Relaxed structures from a DFT study of interstitial H in amorphous InGaZnO4

They can include metastable forms and reference structures, such as a clean host or a free molecule. Learned potentials proposed many of the starting structures, and made any amorphous part.

A periodic cell (Ga24HIn24O96Zn24, charge +1), relaxed in r2SCAN:
169
Lattice="12.747 0 0 0 12.747 0 0 0 12.747" pbc="T T T"
O 2.57 4.326 0.031
In 8.695 1.815 0.094
O 6.799 2.928 0.063
In 7.043 10.154 0.108
O 9.91 3.48 0.232
O 8.277 12.315 0.248
O 6.783 5.73 0.315
O 3.826 6.933 0.342
O 10.42 6.978 0.33
Zn 5.091 2.039 0.473
Ga 10.009 11.516 0.529
O 5.975 8.367 0.598
O 9.059 9.663 0.629
In 3.374 11.626 0.649
O 11.285 0.108 0.685
In 0.27 3.239 0.785
O 0.988 6.715 1.125
O 1.539 12.588 1.14
Zn 3.938 8.689 1.315
O 12.496 10.301 1.397
O 3.982 0.811 1.493
Zn 6.768 4.216 1.749
Zn 6.943 7.097 1.702
Zn 3.425 4.085 1.76
Zn 10.152 3.992 2.04
Ga 10.315 6.955 2.148
Zn 12.456 12.227 2.149
O 8.194 1.751 2.174
O 1.841 2.974 2.24
O 5.102 3.263 2.152
O 11.659 2.754 2.325
O 7.038 10.433 2.273
Ga 2.213 1.13 2.359
In 7.78 12.51 2.433
O 3.927 10.47 2.499
O 9.64 11.455 2.538
O 11.28 5.51 2.634
O 8.523 7.298 2.725
In 8.906 9.427 2.765
O 8.346 4.436 2.887
O 10.826 8.508 3.006
In 1.516 6.887 3.106
O 3.433 7.909 3.065
Ga 12.284 9.575 3.059
Zn 5.096 1.588 3.231
O 6.177 6.103 3.256
O 0.596 0.849 3.423
O 3.038 5.253 3.379
Ga 5.544 10.625 3.372
O 5.927 12.458 3.598
Ga 4.459 6.505 3.722
O 1.006 8.838 3.891
Zn 2.66 9.842 3.886
O 3.246 1.508 3.98
Ga 11.952 2.189 4.047
O 11.973 11.154 3.955
In 8.367 2.612 4.127
Ga 7.991 5.871 4.187
In 2.318 3.472 4.474
O 8.363 0.322 4.57
In 10.105 11.903 4.584
In 11.447 5.234 4.691
O 6.392 2.032 4.837
O 10.283 3.323 4.752
O 6.03 9.588 4.768
O 0.53 6.313 4.868
O 8.808 9.776 4.886
Zn 0.387 12.399 4.928
O 0.291 3.462 5
O 9.688 6.346 4.958
H 7.829 9.849 5.023
O 2.321 11.5 4.989
O 11.302 0.841 5.149
Ga 6.628 0.207 5.389
Ga 3.213 0.335 5.405
O 7.599 4.471 5.505
O 4.487 6.99 5.485
Zn 5.832 3.579 5.847
O 3.92 3.675 5.79
O 7.418 7.14 5.924
Ga 5.85 8.191 5.917
O 4.833 12.573 6.03
O 11.477 8.914 6.094
In 0.525 7.9 6.19
In 9.5 8.055 6.153
O 2.211 1.316 6.596
Zn 9.673 3.815 6.636
Zn 3.758 5.569 6.568
O 2.183 9.064 6.683
O 10.119 11.672 6.686
Zn 1.817 10.896 6.832
O 0.154 12.011 6.828
O 11.447 4.92 6.87
Ga 0.217 3.829 7.004
O 1.923 4.551 7.063
Ga 7.324 5.624 7.124
Zn 11.681 10.505 7.107
O 7.124 12.213 7.094
In 10.887 0.846 7.315
O 5.616 4.929 7.369
O 9.302 2.11 7.545
O 12.546 2.135 7.6
O 5.535 8.833 7.596
Ga 8.6 11.309 7.692
In 3.16 2.859 7.801
O 8.423 9.459 7.793
Ga 1.044 0.609 7.989
O 10.156 7.207 8.037
O 8.686 4.755 8.068
In 5.195 12.343 8.052
O 3.453 6.785 8.214
O 4.756 1.656 8.346
O 0.317 7.164 8.292
In 3.588 8.889 8.255
O 2.215 11.917 8.445
Ga 11.585 5.94 8.542
O 7.008 6.756 8.824
Zn 9.981 8.982 8.944
O 0.135 4.484 9.003
O 11.667 9.947 9.02
In 1.826 5.71 9.075
O 11.977 0.309 9.231
In 5.095 5.863 9.211
O 4.583 10.697 9.208
O 1.799 1.829 9.307
In 6.829 8.861 9.323
O 9.41 11.737 9.288
In 8.734 2.869 9.426
O 3.443 4.309 9.378
In 8.907 6.299 9.637
Zn 0.271 8.56 9.735
O 2.147 9.347 9.783
In 12.587 2.513 9.912
O 6.677 3.309 9.923
Ga 5.545 1.914 9.997
Ga 11.272 11.522 10.037
O 6.089 0.135 10.057
Ga 2.06 11.194 10.128
O 10.689 3.121 10.197
O 10.899 5.99 10.306
O 8.842 8.3 10.42
O 5.062 7.877 10.57
Zn 8.081 12.269 10.621
O 6.942 10.461 10.73
Ga 5.163 11.44 10.834
O 8.585 1.344 10.858
O 2.015 6.725 10.939
Zn 2.534 1.3 11.048
O 8.617 4.73 10.976
O 0.476 11.331 11.112
O 5.273 5.215 11.181
Zn 3.177 8.377 11.238
O 3.232 12.179 11.198
Zn 3.671 4.007 11.251
O 4.29 2.149 11.395
Ga 10.546 4.442 11.498
Ga 6.926 4.33 11.597
O 12.366 8.384 11.566
O 10.533 10.835 11.59
O 0.738 1.897 11.861
In 10.259 8.718 11.926
O 12.314 4.665 12.235
Ga 5.455 6.867 12.192
Zn 0.141 0.077 12.34
Zn 12.26 6.594 12.472
Zn 0.662 9.767 12.563
Ga 2.23 6.128 12.661
O 2.676 9.618 12.731
O 5.296 11.293 12.653

A periodic cell (Ga24HIn24O96Zn24, charge +1), relaxed in HSE06:
169
Lattice="12.747 0 0 0 12.747 0 0 0 12.747" pbc="T T T"
O 2.632 4.348 0.023
In 8.676 1.824 0.097
O 6.796 2.933 0.054
In 7.033 10.154 0.109
O 9.898 3.473 0.231
O 3.804 7.003 0.235
O 6.758 5.726 0.312
O 8.276 12.329 0.265
O 10.421 7.011 0.351
Zn 5.08 2.039 0.466
Ga 9.998 11.527 0.521
O 5.987 8.364 0.59
O 9.052 9.685 0.625
In 3.38 11.63 0.641
O 11.293 0.09 0.692
In 0.241 3.211 0.784
O 1.007 6.69 1.141
O 1.554 12.592 1.136
Zn 3.941 8.698 1.306
O 12.522 10.299 1.419
O 3.985 0.801 1.503
Zn 6.761 4.207 1.737
Zn 6.942 7.083 1.701
Zn 3.407 4.076 1.776
Zn 10.146 3.997 2.037
O 5.093 3.253 2.139
Zn 12.468 12.215 2.147
O 8.178 1.747 2.173
O 1.823 2.965 2.214
Ga 10.303 6.967 2.165
O 11.652 2.754 2.329
O 7.041 10.436 2.272
Ga 2.213 1.134 2.355
In 7.788 12.51 2.438
O 3.943 10.468 2.506
O 9.634 11.458 2.55
O 11.251 5.517 2.649
O 8.517 7.315 2.724
In 8.908 9.437 2.762
O 8.33 4.432 2.892
O 3.443 7.871 3.029
O 10.82 8.523 3.005
In 1.527 6.892 3.114
Ga 12.282 9.576 3.07
Zn 5.093 1.586 3.234
O 6.176 6.106 3.268
O 0.598 0.847 3.419
O 3.033 5.239 3.404
Ga 5.558 10.622 3.38
O 5.944 12.453 3.603
Ga 4.46 6.497 3.733
O 1.023 8.844 3.867
Zn 2.642 9.885 3.858
O 3.236 1.524 3.984
Ga 11.963 2.192 4.043
O 11.966 11.151 3.967
In 8.367 2.613 4.114
Ga 7.984 5.865 4.191
In 2.325 3.472 4.495
O 8.37 0.333 4.565
In 10.11 11.923 4.579
In 11.434 5.238 4.694
O 6.404 2.038 4.833
O 10.272 3.327 4.75
O 6.024 9.588 4.781
O 0.506 6.341 4.859
O 8.799 9.753 4.883
Zn 0.384 12.403 4.927
O 0.303 3.461 4.995
O 9.68 6.349 4.952
H 7.824 9.823 5.018
O 2.328 11.518 4.997
O 11.303 0.851 5.144
Ga 6.636 0.217 5.383
Ga 3.219 0.351 5.412
O 7.598 4.477 5.514
O 4.486 6.993 5.487
O 3.923 3.669 5.809
Zn 5.837 3.581 5.856
O 7.418 7.14 5.937
Ga 5.851 8.189 5.927
O 4.841 12.601 6.032
In 9.502 8.047 6.146
O 11.478 8.9 6.11
In 0.516 7.888 6.217
O 2.219 1.314 6.612
Zn 9.667 3.809 6.64
Zn 3.767 5.568 6.583
O 2.151 9.062 6.724
O 10.114 11.682 6.674
Zn 1.818 10.904 6.831
O 0.148 12.012 6.823
O 11.453 4.913 6.863
Ga 0.218 3.822 7.004
O 1.922 4.538 7.062
Ga 7.333 5.627 7.131
Zn 11.669 10.508 7.106
O 7.129 12.216 7.083
In 10.896 0.844 7.308
O 5.622 4.948 7.38
O 9.328 2.107 7.569
O 12.548 2.128 7.596
O 5.525 8.812 7.611
Ga 8.602 11.307 7.681
In 3.156 2.855 7.814
O 8.423 9.463 7.796
Ga 1.039 0.603 7.992
O 10.152 7.193 8.026
In 5.213 12.357 8.043
O 8.685 4.749 8.075
O 3.441 6.789 8.225
O 0.311 7.15 8.298
In 3.584 8.889 8.262
O 4.75 1.653 8.357
Ga 11.584 5.928 8.538
O 2.184 11.908 8.457
O 7.027 6.76 8.83
Zn 9.982 8.962 8.934
O 0.138 4.473 8.994
O 11.662 9.941 9.018
In 1.822 5.698 9.076
O 11.968 0.302 9.22
In 5.098 5.901 9.198
O 4.577 10.724 9.182
O 1.79 1.829 9.306
In 6.842 8.852 9.318
O 9.405 11.737 9.276
In 8.753 2.857 9.439
O 3.443 4.319 9.365
In 8.916 6.29 9.637
Zn 0.28 8.551 9.751
O 2.164 9.343 9.799
In 12.587 2.505 9.9
O 6.704 3.279 9.929
Ga 5.555 1.905 9.995
Ga 11.261 11.514 10.025
O 6.096 0.128 10.051
Ga 2.06 11.188 10.137
O 10.7 3.105 10.213
O 10.896 5.964 10.292
O 8.865 8.287 10.422
O 5.082 7.881 10.546
Zn 8.082 12.273 10.607
O 6.935 10.442 10.729
Ga 5.166 11.431 10.817
O 8.596 1.342 10.872
O 1.966 6.712 10.931
Zn 2.537 1.301 11.04
O 8.623 4.733 10.979
O 5.307 5.23 11.144
O 0.476 11.331 11.11
Zn 3.711 4.02 11.233
O 3.233 12.179 11.194
Zn 3.171 8.355 11.259
O 4.296 2.151 11.384
Ga 10.552 4.431 11.5
Ga 6.934 4.326 11.583
O 12.351 8.391 11.578
O 10.525 10.842 11.585
O 0.725 1.901 11.856
In 10.254 8.73 11.933
Ga 5.47 6.878 12.169
Zn 0.143 0.075 12.339
O 12.3 4.665 12.27
Zn 12.252 6.601 12.511
Ga 2.224 6.122 12.647
Zn 0.659 9.778 12.567
O 5.292 11.283 12.634
O 2.675 9.646 12.739

A periodic cell (Ga24HIn24O96Zn24, net moment 1 μB), relaxed in r2SCAN:
169
Lattice="12.747 0 0 0 12.747 0 0 0 12.747" pbc="T T T"
O 2.652 4.366 0.047
In 8.7 1.836 0.145
O 6.814 2.98 0.132
O 3.811 7.05 0.247
In 7.071 10.209 0.174
O 9.97 3.474 0.251
O 10.431 6.94 0.317
O 8.268 12.289 0.279
O 6.771 5.798 0.388
Zn 5.1 2.062 0.523
O 5.995 8.417 0.558
Ga 10.018 11.514 0.59
O 11.293 0.119 0.71
O 9.06 9.635 0.71
In 3.358 11.645 0.677
In 0.164 3.204 0.821
O 0.999 6.714 1.142
O 1.524 12.622 1.146
Zn 3.883 8.739 1.33
O 12.551 10.299 1.446
O 3.971 0.831 1.528
Zn 3.381 4.038 1.8
Zn 6.724 4.288 1.832
Zn 6.862 7.192 1.796
Zn 10.128 3.989 2.075
Ga 10.339 6.947 2.135
O 8.218 1.727 2.204
O 1.778 2.968 2.228
O 5.085 3.263 2.197
Zn 12.446 12.212 2.187
Ga 2.192 1.143 2.382
O 11.599 2.717 2.386
O 7.037 10.429 2.386
O 3.88 10.469 2.446
O 9.676 11.47 2.545
In 7.814 12.492 2.509
O 11.274 5.489 2.662
O 8.543 7.261 2.736
O 8.358 4.411 2.934
In 8.956 9.415 2.878
O 3.44 7.808 3.017
O 10.92 8.472 2.979
In 1.507 6.871 3.13
H 6.148 8.254 3.064
Ga 12.382 9.553 3.109
O 6.16 5.953 3.248
Zn 5.093 1.599 3.276
O 3.007 5.195 3.423
Ga 5.473 10.682 3.353
O 0.596 0.842 3.465
O 5.921 12.487 3.638
Ga 4.448 6.427 3.725
O 3.232 1.533 4.008
O 1.108 8.829 3.975
O 12.002 11.131 3.976
Ga 11.942 2.151 4.1
In 8.408 2.578 4.152
Ga 8.035 5.884 4.206
Zn 2.965 9.661 4.185
O 8.386 0.307 4.618
In 2.309 3.462 4.558
In 11.43 5.248 4.726
In 10.088 11.75 4.671
O 10.28 3.324 4.819
O 5.092 9.595 4.774
O 6.434 2.061 4.869
O 0.526 6.299 4.894
O 8.974 9.859 4.896
Zn 0.415 12.352 4.945
O 0.276 3.445 5.038
O 9.691 6.386 5.02
O 2.365 11.512 5.035
O 11.275 0.791 5.169
Ga 6.655 0.234 5.436
Ga 3.221 0.353 5.438
O 4.468 6.926 5.479
O 7.615 4.536 5.55
O 3.952 3.649 5.841
O 7.354 7.234 5.847
Zn 5.867 3.613 5.879
Ga 5.752 8.244 5.871
In 9.495 8.196 6.104
O 11.544 8.952 6.146
O 4.859 12.668 6.083
In 0.573 7.935 6.168
O 2.222 1.342 6.633
Zn 3.759 5.551 6.604
Zn 9.633 3.855 6.672
O 2.257 9.085 6.659
O 10.15 11.693 6.799
O 11.44 4.929 6.896
Zn 1.864 10.918 6.866
O 0.19 12.022 6.862
Ga 0.212 3.841 7.038
O 1.931 4.543 7.066
Ga 7.322 5.721 7.116
Zn 11.722 10.526 7.177
O 7.135 12.249 7.151
In 10.885 0.879 7.316
O 5.633 4.969 7.395
O 9.295 2.136 7.585
O 12.549 2.143 7.629
O 5.541 8.863 7.576
In 3.176 2.866 7.844
Ga 8.607 11.337 7.753
O 8.414 9.497 7.852
Ga 1.052 0.621 8.019
O 10.143 7.246 8.011
O 8.655 4.793 8.096
In 5.205 12.373 8.098
O 3.451 6.804 8.229
O 0.334 7.187 8.294
In 3.612 8.909 8.281
O 4.77 1.678 8.417
Ga 11.582 5.99 8.523
O 2.241 11.938 8.485
O 7.024 6.813 8.807
O 0.142 4.498 9.008
Zn 9.985 8.989 8.96
In 1.825 5.725 9.091
O 11.664 9.961 9.078
In 5.114 5.91 9.221
O 4.621 10.709 9.242
O 11.969 0.326 9.265
O 1.803 1.847 9.341
In 6.83 8.909 9.329
O 3.461 4.341 9.4
O 9.398 11.748 9.37
In 8.734 2.889 9.466
In 8.914 6.327 9.636
Zn 0.273 8.567 9.759
O 2.151 9.363 9.785
In 12.579 2.526 9.934
O 6.699 3.326 9.995
O 6.106 0.152 10.11
Ga 5.569 1.928 10.061
Ga 11.256 11.54 10.084
O 10.685 3.161 10.214
Ga 2.068 11.206 10.167
O 10.913 6.018 10.292
O 8.849 8.312 10.447
O 5.071 7.902 10.534
Zn 8.084 12.284 10.7
O 6.944 10.471 10.782
O 8.593 1.369 10.915
Ga 5.181 11.451 10.882
O 8.633 4.79 11.03
O 1.965 6.734 10.953
Zn 2.536 1.329 11.088
O 0.475 11.349 11.131
O 5.324 5.267 11.194
O 3.242 12.205 11.221
Zn 3.727 4.041 11.266
Zn 3.168 8.375 11.255
O 4.302 2.172 11.444
Ga 10.555 4.485 11.516
O 12.358 8.401 11.589
Ga 6.952 4.377 11.665
O 10.543 10.832 11.652
O 0.717 1.916 11.88
In 10.243 8.719 11.968
O 12.33 4.673 12.247
Ga 5.486 6.926 12.187
Zn 0.143 0.086 12.366
Zn 12.29 6.609 12.466
Zn 0.655 9.787 12.58
Ga 2.243 6.14 12.674
O 2.657 9.662 12.696
O 5.308 11.338 12.702

A periodic cell (Ga24HIn24O96Zn24, net moment 1 μB), relaxed in HSE06:
169
Lattice="12.747 0 0 0 12.747 0 0 0 12.747" pbc="T T T"
O 2.687 4.375 0.04
In 8.672 1.849 0.138
O 6.802 2.978 0.115
O 9.938 3.475 0.246
O 3.805 7.057 0.213
In 7.051 10.19 0.172
O 10.425 6.976 0.343
O 8.264 12.303 0.278
O 6.762 5.778 0.351
Zn 5.083 2.065 0.515
O 5.989 8.401 0.598
Ga 10.003 11.528 0.577
O 11.303 0.098 0.712
O 9.044 9.651 0.699
In 3.361 11.643 0.666
In 0.168 3.188 0.809
O 1.543 12.629 1.135
O 1.015 6.686 1.159
Zn 3.912 8.734 1.32
O 3.979 0.816 1.538
O 12.6 10.292 1.469
Zn 3.368 4.046 1.814
Zn 6.712 4.291 1.819
Zn 6.909 7.159 1.765
Zn 10.131 3.998 2.063
O 8.207 1.726 2.195
O 1.775 2.96 2.2
O 5.077 3.26 2.183
Ga 10.324 6.967 2.157
Zn 12.462 12.199 2.179
Ga 2.2 1.147 2.375
O 11.61 2.729 2.376
O 7.041 10.446 2.37
O 3.893 10.479 2.451
O 9.671 11.474 2.541
In 7.824 12.496 2.502
O 11.245 5.505 2.675
O 8.534 7.295 2.751
O 8.345 4.415 2.932
In 8.95 9.437 2.873
O 3.435 7.806 3.007
O 10.907 8.497 2.974
In 1.517 6.87 3.14
Ga 12.375 9.556 3.118
O 6.165 5.987 3.236
Zn 5.09 1.605 3.276
Ga 5.489 10.698 3.342
O 3.013 5.198 3.448
O 0.602 0.838 3.451
H 5.983 8.431 3.536
O 5.938 12.491 3.636
Ga 4.462 6.447 3.728
O 3.226 1.551 4.013
O 1.104 8.824 3.966
O 11.994 11.131 3.982
Ga 11.958 2.153 4.081
In 8.411 2.582 4.128
Zn 2.914 9.707 4.103
Ga 8.02 5.884 4.205
O 8.394 0.31 4.603
In 2.324 3.473 4.59
In 11.416 5.249 4.725
In 10.088 11.757 4.665
O 10.27 3.327 4.807
O 5.149 9.6 4.776
O 6.455 2.068 4.865
O 0.502 6.318 4.884
O 8.998 9.859 4.89
Zn 0.408 12.359 4.937
O 0.29 3.439 5.026
O 9.685 6.391 5.007
O 2.378 11.52 5.031
O 11.275 0.802 5.153
Ga 6.668 0.244 5.425
Ga 3.231 0.362 5.439
O 4.474 6.926 5.484
O 7.613 4.547 5.555
O 3.964 3.64 5.865
Zn 5.88 3.613 5.89
O 7.368 7.233 5.877
Ga 5.767 8.225 5.891
In 9.508 8.191 6.087
O 4.87 12.679 6.078
In 0.565 7.923 6.184
O 11.549 8.941 6.162
O 2.233 1.33 6.643
Zn 3.775 5.548 6.619
Zn 9.626 3.851 6.668
O 2.221 9.079 6.702
O 10.146 11.709 6.791
O 0.188 12.02 6.846
O 11.446 4.919 6.885
Zn 1.863 10.922 6.853
Ga 0.213 3.832 7.032
O 1.932 4.523 7.047
Ga 7.335 5.722 7.127
O 7.143 12.254 7.138
Zn 11.71 10.533 7.175
In 10.892 0.884 7.295
O 5.643 4.988 7.408
O 9.318 2.138 7.6
O 12.551 2.134 7.618
O 5.529 8.842 7.591
Ga 8.609 11.339 7.748
In 3.171 2.855 7.852
O 8.409 9.505 7.854
Ga 1.045 0.608 8.015
O 10.14 7.233 7.998
O 8.658 4.791 8.099
In 5.228 12.382 8.087
O 3.444 6.803 8.243
O 0.33 7.17 8.298
In 3.603 8.906 8.283
O 4.759 1.665 8.429
Ga 11.581 5.976 8.514
O 2.207 11.922 8.49
O 7.037 6.814 8.823
Zn 9.983 8.97 8.947
O 0.149 4.484 8.994
In 1.822 5.715 9.092
O 11.657 9.956 9.074
O 11.963 0.315 9.248
In 5.115 5.935 9.216
O 4.612 10.732 9.213
O 1.792 1.839 9.332
In 6.844 8.897 9.325
O 3.451 4.342 9.382
O 9.388 11.745 9.367
In 8.75 2.88 9.472
In 8.924 6.318 9.637
Zn 0.273 8.561 9.767
O 2.164 9.355 9.796
In 12.579 2.511 9.915
O 6.715 3.297 9.99
O 6.111 0.14 10.108
Ga 5.574 1.915 10.061
Ga 11.241 11.533 10.069
O 10.698 3.137 10.223
Ga 2.065 11.197 10.168
O 10.91 5.986 10.275
O 8.876 8.297 10.448
O 5.086 7.901 10.539
Zn 8.084 12.287 10.702
O 6.932 10.443 10.781
O 8.598 1.372 10.919
Ga 5.18 11.436 10.862
O 8.635 4.778 11.014
O 1.951 6.716 10.95
Zn 2.537 1.321 11.073
O 0.479 11.342 11.131
Zn 3.746 4.045 11.248
O 5.334 5.267 11.161
O 3.24 12.197 11.215
Zn 3.167 8.361 11.263
O 4.301 2.17 11.43
Ga 10.557 4.464 11.511
Ga 6.953 4.368 11.643
O 12.348 8.398 11.599
O 10.542 10.836 11.649
O 0.707 1.917 11.866
In 10.241 8.731 11.974
Ga 5.487 6.922 12.184
O 12.308 4.672 12.28
Zn 0.146 0.082 12.362
Zn 12.275 6.612 12.511
Zn 0.66 9.786 12.58
Ga 2.242 6.131 12.668
O 2.669 9.665 12.705
O 5.297 11.312 12.681

A periodic cell (Ga24HIn24O96Zn24, charge -1), relaxed in r2SCAN:
169
Lattice="12.747 0 0 0 12.747 0 0 0 12.747" pbc="T T T"
O 2.697 4.407 0.022
O 6.812 2.962 0.142
O 3.79 7.11 0.141
In 8.697 1.82 0.159
O 10.017 3.43 0.25
In 7.037 10.186 0.198
O 10.431 6.952 0.346
O 8.24 12.278 0.288
O 6.764 5.761 0.356
Zn 5.083 2.075 0.53
O 6.006 8.375 0.615
Ga 9.987 11.502 0.614
In 3.338 11.659 0.644
O 11.269 0.109 0.708
O 9.028 9.633 0.736
In 0.071 3.163 0.81
O 1.014 6.739 1.109
O 1.504 12.634 1.124
Zn 3.876 8.757 1.289
O 12.535 10.299 1.42
O 3.94 0.842 1.524
Zn 3.325 4.032 1.804
Zn 6.948 7.13 1.761
Zn 6.699 4.3 1.867
O 1.716 2.975 2.146
Zn 10.099 3.996 2.075
O 8.207 1.71 2.211
O 5.053 3.278 2.184
Ga 10.351 6.949 2.175
Zn 12.443 12.214 2.177
Ga 2.157 1.177 2.365
O 11.535 2.686 2.39
O 6.952 10.424 2.421
O 3.828 10.476 2.374
In 7.761 12.478 2.517
O 11.306 5.472 2.623
O 9.626 11.457 2.558
O 8.553 7.26 2.755
O 8.358 4.417 2.943
O 3.485 7.756 2.929
In 8.876 9.403 2.927
O 10.898 8.498 2.98
In 1.55 6.877 3.097
Ga 12.366 9.558 3.087
O 6.196 5.959 3.226
Zn 5.063 1.63 3.281
O 0.568 0.85 3.441
O 3.012 5.175 3.446
Ga 5.367 10.695 3.392
O 5.871 12.51 3.629
Ga 4.487 6.414 3.694
O 1.114 8.835 3.927
O 3.191 1.614 4.003
O 11.995 11.134 3.96
Ga 11.914 2.139 4.097
In 8.404 2.58 4.154
Zn 2.875 9.737 4.21
Ga 8.048 5.887 4.28
H 6.672 8.575 4.267
O 8.363 0.293 4.62
In 2.312 3.534 4.676
In 11.477 5.197 4.692
In 10.076 11.742 4.671
O 6.42 2.062 4.849
O 10.298 3.288 4.81
O 0.555 6.294 4.856
O 9.785 6.375 4.944
O 4.718 9.874 4.892
O 9.027 9.855 4.933
O 0.254 3.435 5.025
O 2.275 11.61 5.035
Zn 0.368 12.378 4.954
O 11.275 0.77 5.181
Ga 6.626 0.237 5.418
Ga 3.193 0.407 5.419
O 4.537 6.974 5.423
O 7.714 4.428 5.586
Ga 5.83 8.379 5.617
Zn 5.934 3.583 5.932
O 4.019 3.69 5.882
O 7.502 7.077 5.935
O 4.83 0.019 6.087
In 9.504 8.139 6.101
In 0.558 7.908 6.152
O 11.546 8.937 6.152
O 2.212 1.397 6.629
Zn 3.915 5.598 6.575
O 2.199 9.103 6.638
Zn 9.623 3.829 6.662
O 10.143 11.681 6.805
O 11.432 4.915 6.887
Zn 1.845 10.938 6.853
O 0.167 12.034 6.898
Ga 0.19 3.819 7.048
O 1.915 4.493 6.989
O 7.109 12.223 7.127
Ga 7.39 5.693 7.188
Zn 11.712 10.511 7.181
In 10.881 0.85 7.341
O 5.701 4.944 7.436
O 5.6 8.81 7.43
O 9.288 2.11 7.587
O 12.536 2.124 7.637
Ga 8.591 11.331 7.746
In 3.197 2.887 7.846
O 8.418 9.495 7.867
Ga 1.07 0.635 8.01
O 10.146 7.229 8.025
In 3.667 8.911 8.138
In 5.185 12.38 8.08
O 8.706 4.76 8.163
O 3.471 6.799 8.172
O 0.329 7.168 8.273
O 4.773 1.684 8.435
Ga 11.572 5.971 8.517
O 2.282 11.955 8.462
O 7.051 6.804 8.861
O 0.157 4.485 8.992
In 1.832 5.731 9.036
Zn 9.987 8.977 8.968
O 11.666 9.951 9.083
In 5.125 5.941 9.221
O 4.694 10.657 9.183
O 11.952 0.326 9.295
O 1.81 1.85 9.338
In 6.808 8.918 9.263
O 3.46 4.364 9.379
O 9.388 11.751 9.363
In 8.743 2.867 9.473
In 8.93 6.33 9.692
O 2.186 9.357 9.698
Zn 0.299 8.548 9.753
In 12.582 2.51 9.934
O 6.71 3.3 10.015
O 6.109 0.129 10.097
Ga 5.577 1.906 10.078
Ga 2.066 11.185 10.135
Ga 11.243 11.528 10.088
O 10.693 3.15 10.206
O 10.933 5.998 10.298
O 5.094 7.906 10.506
O 8.879 8.314 10.468
Zn 8.087 12.257 10.719
O 6.948 10.44 10.788
O 8.602 1.348 10.928
O 1.939 6.746 10.893
Ga 5.196 11.412 10.852
Zn 2.529 1.316 11.085
O 8.646 4.774 11.065
O 0.477 11.334 11.105
Zn 3.741 4.042 11.242
O 5.33 5.265 11.173
Zn 3.18 8.384 11.188
O 3.252 12.192 11.171
O 4.294 2.167 11.442
Ga 10.564 4.466 11.512
O 12.353 8.395 11.578
Ga 6.951 4.362 11.673
O 10.524 10.837 11.664
O 0.696 1.895 11.866
In 10.243 8.729 12
O 12.334 4.667 12.238
Ga 5.494 6.928 12.178
Zn 0.119 0.061 12.352
Zn 12.274 6.603 12.476
Ga 2.235 6.159 12.617
O 2.645 9.68 12.625
Zn 0.658 9.772 12.567
O 5.29 11.318 12.674
